Relaxed surfaces of C2H4O2N (C2/m)

Miller indices refer to the conventional cell with roughly a = 8.2 Å, b = 10.5 Å, c = 4.1 Å, beta = 109.6°. A slab's termination, or an adsorbate's site, needn't be the most stable one. Unless it was free, the lattice is the bulk crystal's, which may come from another functional.

A (111) slab (16 C, 32 H, 8 N and 16 O atoms), relaxed in r2SCAN+rVV10:
72
Lattice="6.6238 0 0 0.7307 8.4291 0 0 0 24.851" pbc="T T F"
H 5.817 4.326 6.569
O 6.398 1.309 7.42
H 5.758 2.927 7.492
N 5.756 3.971 7.518
C 5.831 0.253 7.806
H 6.629 4.239 8.03
H 4.907 4.376 7.963
C 0.794 7.501 7.963
O 4.619 0.105 8.085
H 1.505 1.297 8.09
C 1.507 6.537 8.132
H 3.202 1.154 8.285
C 2.324 5.331 8.325
O 3.561 5.458 8.286
O 1.672 4.262 8.513
N 2.322 1.539 8.673
H 2.345 2.57 8.74
H 5.139 7.225 9.412
H 2.211 1.12 9.612
H 4.96 5.769 10.257
N 5.028 6.794 10.343
O 5.528 4.029 10.386
C 4.96 2.963 10.728
H 4.166 7.182 10.759
C 5.829 1.798 10.906
O 3.735 2.782 10.937
H 5.843 7.004 10.938
H 0.661 4.088 11.007
O 2.76 8.306 10.986
C 6.557 0.846 11.071
H 2.349 3.914 11.165
C 1.544 8.117 11.236
N 1.49 4.307 11.584
O 0.995 7.05 11.604
H 1.547 5.337 11.666
H 3.531 1.497 12.331
H 1.388 3.885 12.52
H 3.371 0.045 13.185
O 4.654 6.761 13.247
N 3.429 1.075 13.267
C 4.105 5.694 13.615
H 2.569 1.468 13.686
H 4.257 1.294 13.844
C 4.986 4.536 13.78
O 1.184 2.6 13.914
C 5.713 3.584 13.945
O 2.889 5.505 13.865
H 6.43 6.808 13.913
C 6.583 2.419 14.123
H 1.483 6.63 14.092
O 6.014 1.353 14.465
N 0.621 7.017 14.508
H 7.313 8.042 14.593
H 2.708 4.262 15.239
H 7.134 6.586 15.439
H 2.574 2.812 16.111
N 2.596 3.843 16.178
O 3.246 1.12 16.338
C 2.595 0.051 16.526
H 1.716 4.228 16.565
O 2.088 8.353 16.564
C 4.142 7.274 16.719
H 4.913 1.143 16.821
H 3.413 4.085 16.761
O 6.923 5.277 16.766
H 6.635 1.006 16.888
C 4.855 6.31 16.888
C 5.711 5.129 17.045
N 5.786 1.411 17.333
H 5.785 2.455 17.359
O 5.144 4.073 17.431
H 5.725 1.056 18.281

A (110) slab (8 C, 16 H, 4 N and 8 O atoms), relaxed in r2SCAN+rVV10:
36
Lattice="4.0511 0 0 1.3943 6.4754 0 0 0 24.0906" pbc="T T F"
O 3.698 0.233 6.64
H 2.155 3.6 6.897
H 1.138 4.984 6.952
H 4.619 3.359 7.295
N 1.352 4.038 7.345
C 3.231 0.913 7.564
O 3.397 2.154 7.783
H 1.6 4.14 8.35
C 2.392 0.227 8.56
C 3.113 6.131 9.389
H 3.6 2.312 9.714
O 1.866 4.309 10.093
C 2.263 5.469 10.377
N 3.99 2.358 10.667
H 4.699 3.109 10.69
H 0.37 1.457 10.928
H 3.24 2.549 11.355
O 1.998 6.125 11.413
O 2.053 2.27 12.677
H 4.863 5.847 12.735
H 2.286 0.463 13.163
H 3.404 5.286 13.401
N 4.112 6.037 13.423
C 1.788 2.926 13.713
O 2.185 4.086 13.997
H 4.502 6.083 14.377
C 0.938 2.264 14.702
C 4.316 1.693 15.53
H 2.451 4.255 15.741
O 4.705 6.241 16.308
C 3.477 1.007 16.526
N 2.699 4.357 16.746
H 3.483 5.036 16.795
H 2.913 3.412 17.139
H 1.896 4.795 17.193
O 3.01 1.687 17.451

A (021) slab (16 C, 32 H, 8 N and 16 O atoms), relaxed in r2SCAN+rVV10:
72
Lattice="6.9993 0 0 -3.156 7.5374 0 0 0 24.6298" pbc="T T F"
O 0.115 1.541 6.565
H 4.576 5.685 6.572
H -2.476 7.333 6.914
C 1.135 2.058 7.088
H 5.528 2.111 7.314
N -2.554 6.373 7.306
O 2.196 1.452 7.367
C 1.061 3.476 7.433
H 3.818 1.999 7.583
H 3.471 6.304 7.678
C 0.986 4.638 7.769
N 4.767 2.009 8.004
H -1.834 6.22 8.03
O 1.863 6.772 7.999
C 0.9 6.011 8.243
H 4.898 1.061 8.384
H 4.8 2.747 8.731
O -0.14 6.311 8.892
O 4.511 4.279 9.594
H 2.532 0.315 9.739
H -0.223 4.902 10.209
C 3.527 4.451 10.346
H 1.15 1.053 10.405
N 2.163 0.878 10.522
O -0.578 1.687 10.569
H 2.624 1.803 10.583
C 3.223 5.834 10.725
O 2.751 3.573 10.812
H -0.431 3.428 10.977
C 2.919 6.978 10.971
H 1.035 4.21 11.114
N 0.014 4.361 11.05
C 5.724 0.844 11.191
H 2.323 0.333 11.384
H -0.326 4.903 11.86
O 4.761 1.078 11.961
O -0.918 6.46 12.669
H 4.169 2.634 12.77
H 1.52 7.204 13.246
C -1.881 6.694 13.439
H 2.808 3.328 13.516
N 3.83 3.177 13.579
C 0.925 0.559 13.659
H 4.274 4.11 13.653
O 1.092 3.964 13.817
C 0.62 1.704 13.905
H 1.219 5.734 14.047
O 4.421 5.85 14.061
N 1.68 6.66 14.108
H 2.693 6.485 14.225
C 0.316 3.087 14.284
H 4.067 2.635 14.421
H 1.311 7.223 14.891
O -0.668 3.259 15.036
O 3.983 1.227 15.738
H -0.957 4.79 15.898
H -1.055 6.476 16.246
C 2.943 1.526 16.387
O 1.98 0.766 16.631
H 5.677 1.318 16.6
N -0.924 5.529 16.626
C 2.857 2.9 16.861
H 0.372 1.233 16.951
H 0.025 5.539 17.047
C 2.782 4.061 17.197
N 6.397 1.165 17.323
H -1.685 5.427 17.316
O 1.648 6.085 17.263
C 2.708 5.479 17.542
H 6.319 0.205 17.716
H -0.733 1.853 18.057
O 3.728 5.997 18.064

A (13-1) slab (20 C, 40 H, 10 N and 20 O atoms), relaxed in r2SCAN+rVV10:
90
Lattice="7.784 0 0 -2.9064 7.9458 0 0 0 27.5918" pbc="T T F"
H 4.19 6.205 6.443
N 3.98 6.421 7.41
H 3.541 7.371 7.488
O 5.184 0.564 7.776
O 6.617 2.29 7.762
H 3.254 5.764 7.789
C 5.502 1.783 7.943
H 4.84 6.3 7.988
C 4.419 2.636 8.446
O 2.091 5.115 8.811
C 3.525 3.301 8.928
H 1.105 7.926 8.862
O -1.609 5.687 8.95
H -0.285 6.952 9.096
H -0.099 1.956 9.235
C 2.499 4.156 9.511
N 0.576 7.314 9.524
H 1.168 6.477 9.65
C -1.868 5.348 10.131
N -0.086 2.04 10.261
H 0.337 7.803 10.4
H -0.329 3.03 10.452
H 6.938 1.447 10.64
H 0.816 1.779 10.688
O 2.114 3.88 10.677
O -1.292 4.477 10.83
C 4.841 6.081 10.796
C 3.984 6.729 11.349
O 5.523 0.637 11.466
O 2.143 0.817 11.626
H 3.469 3.168 11.558
H 5.072 3.6 11.894
H 4.61 2.005 12.04
H 1.006 4.646 11.95
C 2.974 7.521 12.038
N 4.293 2.984 12.16
C 1.768 0.403 12.748
N 0.687 4.912 12.894
H 0.357 5.891 12.908
H 4.009 3.177 13.134
O 2.564 7.068 13.133
H -0.108 4.324 13.198
O -0.746 7.313 13.346
C 0.756 1.199 13.462
H 1.486 4.791 13.53
H 4.059 6.161 14.02
C -0.088 1.806 14.087
O 6.292 3.638 14.203
O 2.981 3.883 14.417
H -2.13 6.627 14.351
H 1.537 7.774 14.416
H 5.189 5.061 14.641
N 4.859 6.039 14.655
C 6.684 2.602 14.802
N 4.159 0.022 15.389
H 3.842 1.001 15.51
C 2.572 3.431 15.512
H 4.54 6.306 15.599
H 0.474 7.351 15.655
O 6.309 2.189 15.924
H 2.077 7.783 15.992
O 2.929 2.369 16.084
C 1.562 4.222 16.201
O -0.946 6.474 16.72
C 0.705 4.87 16.753
H -0.148 1.226 16.861
H 1.514 1.558 16.909
O 3.432 7.072 16.872
H 5.209 3.148 17.15
H -1.909 7.922 17.098
N 0.755 0.965 17.289
C -0.37 5.604 17.418
H 4.378 4.474 17.899
N 4.97 3.637 18.025
C 3.047 6.795 18.038
H 0.767 1.05 18.315
H 5.831 3.999 18.454
O -0.629 5.265 18.599
C 2.021 7.651 18.621
H 4.441 3.025 18.687
O 3.455 5.836 18.739
C 4.034 0.369 19.103
C 2.951 1.222 19.606
H 0.706 4.651 19.562
O 1.836 0.715 19.788
O 3.268 2.442 19.774
H 2.292 5.188 19.76
H 2.005 3.58 20.061
N 1.566 4.53 20.14
H 1.356 4.747 21.107
